Relaxed structures from a DFT study of an adlayer of MoCp on Mo/Si-terminated tetragonal MoSi2(110)

They can include metastable forms and reference structures, such as a clean host or a free molecule. Learned potentials proposed many of the starting structures, and made any amorphous part.

A slab (C30H30Mo42Si72), relaxed in rev-vdW-DF2 with the first 54 atoms held:
174
Lattice="13.6297 0 0 -6.8034 11.8102 0 0 0 27.5" pbc="T T F"
Si 3.422 0.648 6
Si 7.966 0.648 6
Si 12.509 0.648 6
Mo 1.138 1.968 6
Mo 5.681 1.968 6
Mo 10.224 1.968 6
Si -1.147 3.289 6
Si 3.396 3.289 6
Si 7.94 3.289 6
Si 1.154 4.585 6
Si 5.698 4.585 6
Si 10.241 4.585 6
Mo -1.13 5.905 6
Mo 3.413 5.905 6
Mo 7.956 5.905 6
Si -3.415 7.226 6
Si 1.129 7.226 6
Si 5.672 7.226 6
Si -1.113 8.521 6
Si 3.43 8.521 6
Si 7.973 8.521 6
Mo -3.398 9.842 6
Mo 1.145 9.842 6
Mo 5.689 9.842 6
Si -5.683 11.162 6
Si -1.139 11.162 6
Si 3.404 11.162 6
Mo 0 0 8.273
Mo 4.543 0 8.273
Mo 9.086 0 8.273
Si 2.259 1.321 8.273
Si 6.802 1.321 8.273
Si 11.345 1.321 8.273
Si 0.017 2.616 8.273
Si 4.56 2.616 8.273
Si 9.103 2.616 8.273
Mo -2.268 3.937 8.273
Mo 2.275 3.937 8.273
Mo 6.819 3.937 8.273
Si -0.009 5.257 8.273
Si 4.534 5.257 8.273
Si 9.077 5.257 8.273
Si -2.251 6.553 8.273
Si 2.292 6.553 8.273
Si 6.835 6.553 8.273
Mo -4.536 7.873 8.273
Mo 0.008 7.873 8.273
Mo 4.551 7.873 8.273
Si -2.277 9.194 8.273
Si 2.266 9.194 8.273
Si 6.809 9.194 8.273
Si -4.519 10.49 8.273
Si 0.024 10.49 8.273
Si 4.568 10.49 8.273
Mo 5.661 1.961 10.528
Mo 10.242 1.973 10.535
Si 5.68 4.578 10.536
Si 10.219 4.589 10.524
Mo -1.141 5.92 10.526
Mo 3.405 5.907 10.503
Mo 7.943 5.894 10.503
Si 5.677 7.217 10.536
Si 1.129 7.263 10.549
Si 3.433 8.537 10.543
Mo 5.697 9.836 10.498
Mo 1.162 9.862 10.503
Si 3.426 11.164 10.544
Si 12.529 0.642 10.578
Si 3.395 0.666 10.596
Si 7.961 0.663 10.57
Mo 1.143 1.982 10.552
Si -1.114 3.262 10.559
Si 3.378 3.287 10.57
Si 7.938 3.262 10.566
Si 1.148 4.581 10.554
Si -3.405 7.209 10.613
Si 7.979 8.497 10.565
Si -1.126 8.555 10.613
Mo -3.397 9.828 10.569
Si -5.662 11.168 10.588
Si -1.125 11.161 10.553
Mo 9.13 0.024 12.683
Mo -2.271 3.942 12.709
Mo 6.762 3.884 12.678
Si 8.917 5.091 12.747
Si 0.098 5.482 12.676
Mo 4.566 7.869 12.672
Mo 0.028 7.979 12.731
Mo 6.853 11.75 12.74
Mo 4.566 0.004 12.767
Si 11.385 1.244 12.837
Si 4.505 2.672 12.795
Mo 2.24 4.031 12.786
Si 4.528 5.29 12.769
Si 6.775 6.494 12.783
Si 2.344 6.648 12.757
Mo 9.062 7.749 12.794
Si 6.775 9.149 12.755
Si 2.324 9.235 12.792
Si -4.604 10.31 12.825
Si 4.593 10.462 12.809
Si 0.161 10.599 12.799
Si 9.108 2.578 12.921
Si 6.837 1.316 12.951
Si -0.037 2.471 13.045
Si -2.121 6.623 12.983
Si 2.336 1.446 13.168
Si -2.395 9.167 13.151
Mo -0.412 4.316 14.693
H 2.791 4.381 14.732
Mo 10.264 5.388 14.733
H 8.405 7.969 14.75
Mo 5.118 1.424 14.923
Mo 10.928 2.691 14.918
Mo -1.097 10.464 14.916
Mo -3.921 11.464 14.893
C 1.793 4.444 15.254
C 8.963 7.161 15.295
H 1.533 8.809 15.322
H 5.052 4.525 15.366
H 7.091 9.882 15.416
H 8.791 0.708 15.533
H 7.454 3.315 15.483
H 1.506 6.659 15.468
H -2.727 8.143 15.626
H 0.165 0.74 15.653
H 7.331 5.667 15.701
H -0.795 7.519 15.746
H 4.52 11.544 15.691
H 1.467 2.329 15.772
C 1.232 5.655 15.773
C 5.281 3.614 15.918
C 8.333 6.029 15.911
C -3.383 7.33 15.903
C 0.695 9.175 15.909
C 6.55 2.979 15.989
C 1.197 3.353 15.969
C -5.824 10.494 15.964
C 0.917 0.099 16.106
C 10.953 0.652 16.146
C 9.62 1.143 16.087
C -0.532 8.497 16.143
C 0.654 10.416 16.582
H 1.471 11.123 16.641
C 4.374 2.881 16.723
C -4.7 10.034 16.688
C 6.423 1.838 16.84
C 9.57 2.366 16.818
C 0.303 5.304 16.789
H -4.406 9.001 16.803
C 2.006 0.5 16.94
C 11.717 1.57 16.918
H 3.338 3.147 16.895
C 0.298 3.893 16.933
C 9.224 5.537 16.907
C -3.23 6.332 16.904
H 8.684 2.948 17.012
C -1.333 9.328 16.98
H 7.225 1.185 17.156
H 12.758 1.444 17.189
C -0.602 10.519 17.24
H 2.211 1.492 17.317
C 5.075 1.792 17.295
C 10.867 2.628 17.327
C -4.059 11.15 17.279
H -0.27 6.009 17.384
H -2.294 9.074 17.41
H 9.021 4.724 17.594
H -2.369 6.192 17.551
H -0.274 3.341 17.669
H 11.148 3.481 17.939
H -3.197 11.109 17.935
H -0.903 11.312 17.911
H 4.656 1.088 18.005

A slab (C35H35Mo43Si72), relaxed in rev-vdW-DF2 with the first 54 atoms held:
185
Lattice="13.6297 0 0 -6.8034 11.8102 0 0 0 27.5" pbc="T T F"
Si 3.422 0.648 6
Si 7.966 0.648 6
Si 12.509 0.648 6
Mo 1.138 1.968 6
Mo 5.681 1.968 6
Mo 10.224 1.968 6
Si -1.147 3.289 6
Si 3.396 3.289 6
Si 7.94 3.289 6
Si 1.154 4.585 6
Si 5.698 4.585 6
Si 10.241 4.585 6
Mo -1.13 5.905 6
Mo 3.413 5.905 6
Mo 7.956 5.905 6
Si -3.415 7.226 6
Si 1.129 7.226 6
Si 5.672 7.226 6
Si -1.113 8.521 6
Si 3.43 8.521 6
Si 7.973 8.521 6
Mo -3.398 9.842 6
Mo 1.145 9.842 6
Mo 5.689 9.842 6
Si -5.683 11.162 6
Si -1.139 11.162 6
Si 3.404 11.162 6
Mo 0 0 8.273
Mo 4.543 0 8.273
Mo 9.086 0 8.273
Si 2.259 1.321 8.273
Si 6.802 1.321 8.273
Si 11.345 1.321 8.273
Si 0.017 2.616 8.273
Si 4.56 2.616 8.273
Si 9.103 2.616 8.273
Mo -2.268 3.937 8.273
Mo 2.275 3.937 8.273
Mo 6.819 3.937 8.273
Si -0.009 5.257 8.273
Si 4.534 5.257 8.273
Si 9.077 5.257 8.273
Si -2.251 6.553 8.273
Si 2.292 6.553 8.273
Si 6.835 6.553 8.273
Mo -4.536 7.873 8.273
Mo 0.008 7.873 8.273
Mo 4.551 7.873 8.273
Si -2.277 9.194 8.273
Si 2.266 9.194 8.273
Si 6.809 9.194 8.273
Si -4.519 10.49 8.273
Si 0.024 10.49 8.273
Si 4.568 10.49 8.273
Si 12.55 0.62 10.519
Mo 1.149 1.994 10.539
Mo 5.665 1.96 10.546
Mo 10.223 1.961 10.52
Si -1.118 3.261 10.544
Si 5.689 4.576 10.524
Mo -1.141 5.912 10.531
Mo 3.401 5.911 10.506
Mo 7.946 5.886 10.509
Si 1.115 7.257 10.533
Si 3.429 8.529 10.546
Mo -3.387 9.844 10.538
Mo 1.156 9.87 10.52
Si 3.4 0.671 10.579
Si 7.96 0.678 10.589
Si 3.385 3.286 10.575
Si 7.947 3.275 10.578
Si 1.135 4.588 10.566
Si 10.215 4.581 10.552
Si -3.408 7.201 10.581
Si 5.672 7.211 10.568
Si 7.974 8.502 10.557
Si -1.134 8.551 10.597
Mo 5.683 9.801 10.553
Si -5.655 11.158 10.579
Si -1.122 11.166 10.563
Si 3.412 11.167 10.553
Si 11.468 1.26 12.649
Mo -2.237 3.916 12.713
Mo 6.772 3.928 12.678
Si 4.526 5.236 12.7
Si 2.273 6.624 12.705
Mo 9.079 7.789 12.701
Mo 0.006 7.979 12.715
Si 2.278 9.216 12.74
Mo 6.862 11.734 12.72
Mo 4.55 0.019 12.778
Mo 9.173 0.063 12.768
Mo 2.241 4.04 12.78
Si 0.025 5.478 12.757
Si 6.824 6.509 12.796
Mo 4.529 7.848 12.797
Si -4.557 10.338 12.793
Si 4.563 10.501 12.812
Si 0.16 10.636 12.839
Si 4.523 2.674 12.857
Si 8.963 5.218 12.871
Si -2.237 6.553 12.94
Si 6.863 9.072 12.904
Si 2.289 1.428 13.021
Si 6.814 1.363 12.972
Si -0.006 2.448 12.999
Si 9.027 2.681 13.014
Si -2.395 9.09 13.029
H 4.212 7.004 14.614
H 7.325 10.551 14.6
Mo -0.404 4.175 14.723
H 2.769 4.497 14.734
H 2.502 11.119 14.683
Mo 10.767 2.162 14.801
Mo -1.284 10.367 14.839
H 5.327 11.776 14.78
Mo 10.481 4.82 14.934
Mo -4.038 11.556 14.873
Mo 5.053 1.328 14.985
Mo 5.607 9.792 15.01
C 9.899 0.111 15.205
H 1.144 8.547 15.169
C 1.788 4.43 15.284
C 4.647 7.84 15.25
H -1.219 7.365 15.441
H 5.145 4.398 15.501
H 1.281 6.594 15.622
C 4.496 11.799 15.595
H 1.718 2.283 15.687
H 7.431 3.018 15.705
H 7.646 5.434 15.75
H 6.738 7.08 15.665
H -4.184 7.481 15.69
H 0.221 1.094 15.754
C 0.333 8.924 15.787
H 2.812 9.056 15.773
C -6.088 10.728 15.775
C 1.309 3.252 15.932
C 1.101 5.551 15.855
C 5.917 7.728 15.945
C -0.935 8.3 15.919
C 3.837 8.786 15.986
C 0.861 0.303 16.134
C 9.266 1.017 16.116
H 8.212 1.227 16.069
C 5.282 3.475 16.061
C 6.497 2.752 16.191
C 8.621 5.463 16.226
C 9.552 6.541 16.225
H -4.811 8.972 16.314
C -4.99 10.036 16.384
C 0.332 10.125 16.544
C 11.479 0.879 16.713
H 1.171 10.805 16.663
C 4.285 2.791 16.802
C -1.733 9.111 16.768
H 3.265 3.124 16.93
C 0.353 3.636 16.912
C 9.201 4.386 16.943
C 0.223 5.05 16.861
C -2.917 6.106 16.931
C 1.934 0.425 17.047
C 6.247 1.619 17.027
C 10.236 1.456 17.057
C 5.856 8.577 17.084
H -2.736 8.874 17.101
C 4.607 9.23 17.106
H 12.41 1.031 17.25
H 8.701 3.457 17.172
H -2.05 6.704 17.162
C -0.951 10.239 17.158
C -4.267 10.96 17.189
H 6.97 0.906 17.403
C 4.878 1.65 17.393
C 10.496 4.775 17.363
H -0.408 5.655 17.503
H 2.237 1.33 17.562
H -0.199 2.972 17.573
H 6.672 8.757 17.78
H 4.297 9.981 17.83
H -3.44 10.726 17.85
H 10.07 2.118 17.902
H 11.195 4.173 17.937
H -1.25 11.009 17.857
H 4.383 0.953 18.061

A slab (C35H35Mo43Si72), relaxed in rev-vdW-DF2 with the first 54 atoms held:
185
Lattice="13.6297 0 0 -6.8034 11.8102 0 0 0 27.5" pbc="T T F"
Si 3.422 0.648 6
Si 7.966 0.648 6
Si 12.509 0.648 6
Mo 1.138 1.968 6
Mo 5.681 1.968 6
Mo 10.224 1.968 6
Si -1.147 3.289 6
Si 3.396 3.289 6
Si 7.94 3.289 6
Si 1.154 4.585 6
Si 5.698 4.585 6
Si 10.241 4.585 6
Mo -1.13 5.905 6
Mo 3.413 5.905 6
Mo 7.956 5.905 6
Si -3.415 7.226 6
Si 1.129 7.226 6
Si 5.672 7.226 6
Si -1.113 8.521 6
Si 3.43 8.521 6
Si 7.973 8.521 6
Mo -3.398 9.842 6
Mo 1.145 9.842 6
Mo 5.689 9.842 6
Si -5.683 11.162 6
Si -1.139 11.162 6
Si 3.404 11.162 6
Mo 0 0 8.273
Mo 4.543 0 8.273
Mo 9.086 0 8.273
Si 2.259 1.321 8.273
Si 6.802 1.321 8.273
Si 11.345 1.321 8.273
Si 0.017 2.616 8.273
Si 4.56 2.616 8.273
Si 9.103 2.616 8.273
Mo -2.268 3.937 8.273
Mo 2.275 3.937 8.273
Mo 6.819 3.937 8.273
Si -0.009 5.257 8.273
Si 4.534 5.257 8.273
Si 9.077 5.257 8.273
Si -2.251 6.553 8.273
Si 2.292 6.553 8.273
Si 6.835 6.553 8.273
Mo -4.536 7.873 8.273
Mo 0.008 7.873 8.273
Mo 4.551 7.873 8.273
Si -2.277 9.194 8.273
Si 2.266 9.194 8.273
Si 6.809 9.194 8.273
Si -4.519 10.49 8.273
Si 0.024 10.49 8.273
Si 4.568 10.49 8.273
Mo 1.153 1.977 10.536
Mo 5.694 1.991 10.544
Mo 10.207 1.953 10.527
Si 1.125 4.595 10.529
Si 5.681 4.584 10.537
Si 10.223 4.57 10.53
Mo -1.136 5.898 10.502
Mo 3.395 5.926 10.52
Mo 7.945 5.891 10.483
Si -3.397 7.196 10.498
Si 5.671 7.262 10.527
Mo -3.397 9.814 10.525
Mo 5.713 9.861 10.534
Si -5.678 11.166 10.535
Si 3.451 0.661 10.565
Si 7.943 0.663 10.584
Si 12.511 0.658 10.586
Si -1.146 3.265 10.557
Si 3.427 3.268 10.564
Si 7.927 3.279 10.558
Si 1.13 7.221 10.608
Si -1.123 8.506 10.586
Si 7.962 8.538 10.578
Si 3.415 8.558 10.61
Mo 1.142 9.838 10.58
Si -1.124 11.164 10.605
Si 3.425 11.164 10.558
Mo 0.081 0.031 12.734
Mo 11.303 3.877 12.661
Mo 2.262 3.966 12.711
Si 9.056 5.253 12.737
Si 4.612 5.47 12.667
Si -2.309 6.465 12.747
Si 6.85 6.617 12.689
Mo 9.08 7.798 12.721
Mo 4.581 7.97 12.714
Si -4.459 10.713 12.684
Mo -2.229 11.781 12.739
Mo 9.102 0.014 12.783
Si 9.031 2.673 12.807
Mo 6.769 4.032 12.762
Si -0.178 5.093 12.789
Mo -0.05 7.777 12.802
Si 4.728 10.589 12.843
Si 11.384 1.323 12.922
Si 2.297 1.361 12.866
Si 0.006 2.584 12.923
Si -2.358 9.181 12.899
Si -0.051 10.358 12.889
Si 4.511 2.494 13.041
Si 2.412 6.648 12.96
Si 6.873 9.185 13
Si 6.826 1.442 13.059
Si 2.174 9.15 13.061
Mo 4.122 4.33 14.698
H 7.323 4.508 14.669
Mo 1.181 5.488 14.748
H -0.702 8.057 14.694
Mo -4.581 9.311 14.653
Mo 9.723 1.492 14.924
Mo 3.353 10.473 14.903
Mo 0.706 11.617 14.938
Mo 1.793 2.841 14.968
C 6.329 4.548 15.207
H 9.799 4.575 15.208
H 5.879 6.741 15.291
C -0.138 7.248 15.251
H 5.925 8.878 15.266
H -1.851 10.125 15.405
H -1.486 3.29 15.461
H 1.767 8.278 15.596
H -0.3 0.889 15.673
H 4.837 0.943 15.714
H -1.745 5.718 15.653
C 5.708 5.747 15.685
H -4.562 11.783 15.678
H 6.133 2.449 15.806
C 9.976 3.699 15.829
H 9.376 6.456 15.826
H 3.64 7.57 15.829
C -0.759 6.112 15.879
C 1.124 7.458 15.885
C 5.118 9.236 15.894
C 11.214 3.013 15.957
C 5.802 3.46 15.974
C -1.159 10.703 16.007
C 5.578 0.3 16.182
C 1.877 0.86 16.195
C 0.535 1.324 16.215
C 9.265 7.482 16.154
C 3.912 8.556 16.198
H -2.253 8.204 16.316
C -3.313 8.41 16.415
H 7.067 7.663 16.482
C 8.042 8.127 16.491
C 5.096 10.5 16.527
H 5.892 11.23 16.497
C 9.015 3.046 16.64
C 4.829 5.391 16.746
C -0.052 10.216 16.738
H 7.988 3.364 16.775
H 0.23 9.177 16.831
C 2.668 1.778 16.936
C 11.014 1.923 16.856
C 4.905 3.99 16.943
C 0.115 5.673 16.913
C 1.275 6.488 16.911
C 6.663 0.679 17.029
C 0.507 2.537 16.96
C -5.29 9.425 16.998
C 3.142 9.405 17.041
C -3.892 9.599 16.962
H 3.721 1.659 17.149
H 11.777 1.249 17.223
H -0.381 3.098 17.204
C 3.869 10.608 17.235
C 9.657 1.956 17.28
H 4.231 6.084 17.33
H 7.616 10.156 17.347
H -3.348 10.485 17.274
H 6.878 1.667 17.415
C 1.823 2.821 17.397
C 0.584 11.32 17.357
H 2.195 9.16 17.506
H -0.088 4.88 17.621
H 2.125 6.381 17.581
H 4.383 3.442 17.718
H 3.578 11.427 17.879
H 9.197 1.305 18.014
H 2.123 3.677 17.996
H 1.439 11.266 18.021

A slab (C35H35Mo43Si72), relaxed in rev-vdW-DF2 with the first 54 atoms held:
185
Lattice="13.6297 0 0 -6.8034 11.8102 0 0 0 27.5" pbc="T T F"
Si 3.422 0.648 6
Si 7.966 0.648 6
Si 12.509 0.648 6
Mo 1.138 1.968 6
Mo 5.681 1.968 6
Mo 10.224 1.968 6
Si -1.147 3.289 6
Si 3.396 3.289 6
Si 7.94 3.289 6
Si 1.154 4.585 6
Si 5.698 4.585 6
Si 10.241 4.585 6
Mo -1.13 5.905 6
Mo 3.413 5.905 6
Mo 7.956 5.905 6
Si -3.415 7.226 6
Si 1.129 7.226 6
Si 5.672 7.226 6
Si -1.113 8.521 6
Si 3.43 8.521 6
Si 7.973 8.521 6
Mo -3.398 9.842 6
Mo 1.145 9.842 6
Mo 5.689 9.842 6
Si -5.683 11.162 6
Si -1.139 11.162 6
Si 3.404 11.162 6
Mo 0 0 8.273
Mo 4.543 0 8.273
Mo 9.086 0 8.273
Si 2.259 1.321 8.273
Si 6.802 1.321 8.273
Si 11.345 1.321 8.273
Si 0.017 2.616 8.273
Si 4.56 2.616 8.273
Si 9.103 2.616 8.273
Mo -2.268 3.937 8.273
Mo 2.275 3.937 8.273
Mo 6.819 3.937 8.273
Si -0.009 5.257 8.273
Si 4.534 5.257 8.273
Si 9.077 5.257 8.273
Si -2.251 6.553 8.273
Si 2.292 6.553 8.273
Si 6.835 6.553 8.273
Mo -4.536 7.873 8.273
Mo 0.008 7.873 8.273
Mo 4.551 7.873 8.273
Si -2.277 9.194 8.273
Si 2.266 9.194 8.273
Si 6.809 9.194 8.273
Si -4.519 10.49 8.273
Si 0.024 10.49 8.273
Si 4.568 10.49 8.273
Si 12.55 0.62 10.52
Mo 1.149 1.994 10.539
Mo 5.665 1.959 10.546
Mo 10.223 1.961 10.521
Si -1.118 3.261 10.545
Si 5.689 4.576 10.524
Mo -1.14 5.912 10.532
Mo 3.401 5.911 10.506
Mo 7.946 5.885 10.51
Si 1.115 7.256 10.532
Si 3.429 8.528 10.546
Mo -3.387 9.844 10.538
Mo 1.155 9.869 10.52
Si 3.4 0.671 10.579
Si 7.96 0.677 10.589
Si 3.385 3.286 10.575
Si 7.947 3.275 10.578
Si 1.135 4.588 10.566
Si 10.215 4.581 10.553
Si -3.408 7.2 10.58
Si 5.672 7.211 10.568
Si 7.973 8.502 10.557
Si -1.134 8.551 10.597
Mo 5.683 9.8 10.553
Si -5.655 11.158 10.579
Si -1.122 11.165 10.563
Si 3.412 11.167 10.552
Si 11.467 1.26 12.65
Mo -2.236 3.916 12.713
Mo 6.772 3.927 12.679
Si 4.526 5.236 12.7
Si 2.272 6.623 12.704
Mo 9.078 7.788 12.7
Mo 0.005 7.979 12.716
Si 2.278 9.216 12.738
Mo 6.862 11.733 12.72
Mo 4.55 0.018 12.779
Mo 9.172 0.062 12.766
Mo 2.242 4.038 12.779
Si 0.024 5.478 12.76
Si 6.824 6.508 12.797
Mo 4.528 7.848 12.797
Si -4.558 10.337 12.793
Si 4.562 10.5 12.811
Si 0.16 10.637 12.841
Si 4.524 2.674 12.857
Si 8.964 5.218 12.876
Si -2.239 6.553 12.937
Si 6.861 9.071 12.903
Si 2.29 1.424 13.019
Si 6.813 1.363 12.969
Si -0.004 2.446 12.996
Si 9.028 2.681 13.011
Si -2.398 9.088 13.028
H 4.2 7.006 14.611
H 7.322 10.545 14.6
Mo -0.398 4.169 14.723
H 2.778 4.487 14.727
H 2.502 11.117 14.678
Mo 10.765 2.163 14.802
Mo -1.286 10.358 14.837
H 5.324 11.776 14.781
Mo 10.493 4.817 14.939
Mo -4.04 11.552 14.874
Mo 5.05 1.322 14.986
Mo 5.602 9.79 15.009
C 9.896 0.11 15.202
C 4.638 7.84 15.248
H 1.136 8.526 15.155
C 1.796 4.418 15.276
H -1.231 7.355 15.439
H 5.13 4.393 15.512
H 1.294 6.581 15.63
C 4.492 11.799 15.594
H 1.726 2.269 15.67
H 7.422 3.023 15.706
H 6.725 7.075 15.665
H -4.127 7.487 15.709
H 0.219 1.089 15.759
H 7.669 5.467 15.756
C 0.328 8.907 15.776
H 2.804 9.06 15.767
C -6.092 10.722 15.775
C 1.319 3.237 15.92
C 1.113 5.537 15.858
C 5.906 7.725 15.945
C -0.941 8.289 15.915
C 3.828 8.789 15.982
C 0.859 0.296 16.136
C 9.26 1.017 16.11
H 8.207 1.228 16.06
C 5.272 3.467 16.069
C 6.49 2.75 16.193
C 8.643 5.481 16.234
C 9.592 6.543 16.239
H -4.819 8.963 16.308
C -4.994 10.028 16.382
C 0.336 10.11 16.532
H 1.177 10.786 16.647
C 11.471 0.879 16.714
C 4.28 2.777 16.809
C -1.731 9.102 16.769
H 3.258 3.106 16.942
C 0.368 3.618 16.908
C 9.206 4.391 16.946
C 0.241 5.031 16.866
C -2.886 6.087 16.945
C 1.933 0.415 17.049
C 6.247 1.613 17.027
C 10.226 1.456 17.054
C 5.845 8.574 17.084
H -2.732 8.868 17.109
C 4.597 9.231 17.104
H 8.691 3.468 17.168
H -2.01 6.671 17.179
C -0.943 10.228 17.154
C -4.27 10.949 17.188
H 12.4 1.031 17.253
H 6.974 0.901 17.399
C 4.879 1.637 17.395
C 10.506 4.757 17.369
H -0.384 5.633 17.516
H 2.237 1.318 17.566
H -0.18 2.951 17.568
H 6.66 8.753 17.781
H 4.289 9.982 17.827
H -3.442 10.713 17.848
H 10.056 2.117 17.898
H 11.196 4.141 17.939
H -1.236 10.999 17.856
H 4.389 0.936 18.062

A slab (C35H35Mo43Si72), relaxed in rev-vdW-DF2 with the first 54 atoms held:
185
Lattice="13.6297 0 0 -6.8034 11.8102 0 0 0 27.5" pbc="T T F"
Si 3.422 0.648 6
Si 7.966 0.648 6
Si 12.509 0.648 6
Mo 1.138 1.968 6
Mo 5.681 1.968 6
Mo 10.224 1.968 6
Si -1.147 3.289 6
Si 3.396 3.289 6
Si 7.94 3.289 6
Si 1.154 4.585 6
Si 5.698 4.585 6
Si 10.241 4.585 6
Mo -1.13 5.905 6
Mo 3.413 5.905 6
Mo 7.956 5.905 6
Si -3.415 7.226 6
Si 1.129 7.226 6
Si 5.672 7.226 6
Si -1.113 8.521 6
Si 3.43 8.521 6
Si 7.973 8.521 6
Mo -3.398 9.842 6
Mo 1.145 9.842 6
Mo 5.689 9.842 6
Si -5.683 11.162 6
Si -1.139 11.162 6
Si 3.404 11.162 6
Mo 0 0 8.273
Mo 4.543 0 8.273
Mo 9.086 0 8.273
Si 2.259 1.321 8.273
Si 6.802 1.321 8.273
Si 11.345 1.321 8.273
Si 0.017 2.616 8.273
Si 4.56 2.616 8.273
Si 9.103 2.616 8.273
Mo -2.268 3.937 8.273
Mo 2.275 3.937 8.273
Mo 6.819 3.937 8.273
Si -0.009 5.257 8.273
Si 4.534 5.257 8.273
Si 9.077 5.257 8.273
Si -2.251 6.553 8.273
Si 2.292 6.553 8.273
Si 6.835 6.553 8.273
Mo -4.536 7.873 8.273
Mo 0.008 7.873 8.273
Mo 4.551 7.873 8.273
Si -2.277 9.194 8.273
Si 2.266 9.194 8.273
Si 6.809 9.194 8.273
Si -4.519 10.49 8.273
Si 0.024 10.49 8.273
Si 4.568 10.49 8.273
Si 12.549 0.619 10.519
Mo 1.148 1.994 10.539
Mo 5.664 1.959 10.546
Mo 10.221 1.96 10.52
Si -1.119 3.261 10.544
Si 5.688 4.576 10.524
Mo -1.141 5.912 10.532
Mo 3.4 5.911 10.506
Mo 7.945 5.886 10.51
Si 1.114 7.256 10.532
Si 3.427 8.529 10.546
Mo -3.388 9.844 10.538
Mo 1.154 9.869 10.52
Si 3.399 0.671 10.579
Si 7.958 0.677 10.589
Si 3.385 3.286 10.575
Si 7.946 3.275 10.577
Si 1.134 4.588 10.566
Si 10.214 4.581 10.552
Si -3.409 7.201 10.582
Si 5.672 7.211 10.568
Si 7.973 8.502 10.558
Si -1.135 8.551 10.597
Mo 5.682 9.801 10.553
Si -5.656 11.158 10.58
Si -1.123 11.165 10.563
Si 3.411 11.167 10.552
Si 11.465 1.258 12.648
Mo -2.238 3.915 12.713
Mo 6.771 3.927 12.678
Si 4.525 5.236 12.7
Si 2.271 6.624 12.704
Mo 9.078 7.79 12.702
Mo 0.005 7.978 12.716
Si 2.276 9.216 12.739
Mo 6.86 11.734 12.721
Mo 4.548 0.018 12.779
Mo 9.17 0.062 12.765
Mo 2.241 4.039 12.779
Si 0.023 5.477 12.758
Si 6.822 6.509 12.798
Mo 4.526 7.848 12.796
Si -4.56 10.338 12.793
Si 4.559 10.5 12.811
Si 0.157 10.636 12.839
Si 4.522 2.674 12.857
Si 8.962 5.217 12.871
Si -2.238 6.553 12.941
Si 6.859 9.071 12.905
Si 2.289 1.427 13.023
Si 6.811 1.363 12.972
Si -0.006 2.447 12.997
Si 9.026 2.68 13.009
Si -2.397 9.09 13.029
H 4.197 7.008 14.611
H 7.318 10.549 14.601
Mo -0.403 4.172 14.723
H 2.769 4.497 14.732
H 2.498 11.119 14.677
Mo 10.763 2.166 14.797
Mo -1.289 10.367 14.841
H 5.32 11.776 14.783
Mo 10.485 4.827 14.933
Mo -4.044 11.553 14.875
Mo 5.047 1.325 14.987
Mo 5.599 9.793 15.01
C 9.891 0.114 15.2
C 4.634 7.843 15.248
H 1.133 8.538 15.165
C 1.789 4.427 15.284
H -1.233 7.365 15.441
H 5.124 4.397 15.508
H 1.281 6.589 15.634
C 4.486 11.803 15.595
H 1.72 2.277 15.676
H 7.416 3.03 15.706
H 7.656 5.464 15.742
H 6.72 7.076 15.668
H -4.152 7.494 15.696
H 0.213 1.093 15.756
C 0.324 8.918 15.785
H 2.802 9.065 15.765
C -6.098 10.727 15.776
C 1.312 3.245 15.926
C 1.102 5.545 15.861
C 5.901 7.727 15.946
C -0.945 8.299 15.919
C 3.825 8.792 15.981
C 0.853 0.302 16.135
C 9.254 1.022 16.105
H 8.201 1.233 16.053
C 5.266 3.473 16.066
C 6.485 2.757 16.193
C 8.629 5.483 16.222
C 9.571 6.551 16.228
H -4.826 8.969 16.317
C -5.001 10.034 16.386
C 0.329 10.12 16.542
C 11.464 0.883 16.713
H 1.169 10.798 16.659
C 4.275 2.783 16.807
C -1.739 9.111 16.77
H 3.252 3.111 16.937
C 0.355 3.624 16.908
C 9.196 4.397 16.937
C 0.225 5.037 16.865
C -2.905 6.101 16.937
C 1.926 0.423 17.048
C 6.243 1.621 17.028
C 10.22 1.463 17.05
C 5.841 8.577 17.084
H -2.741 8.877 17.107
C 4.593 9.234 17.103
H 8.685 3.472 17.161
H -2.032 6.689 17.172
C -0.952 10.237 17.159
C -4.277 10.957 17.191
H 12.393 1.035 17.254
H 6.97 0.91 17.401
C 4.874 1.644 17.395
C 10.493 4.771 17.363
H -0.405 5.638 17.512
H 2.229 1.327 17.564
H -0.195 2.956 17.566
H 6.655 8.755 17.782
H 4.284 9.985 17.826
H 10.049 2.125 17.893
H 11.184 4.159 17.936
H -3.451 10.722 17.852
H -1.248 11.008 17.86
H 4.384 0.944 18.063
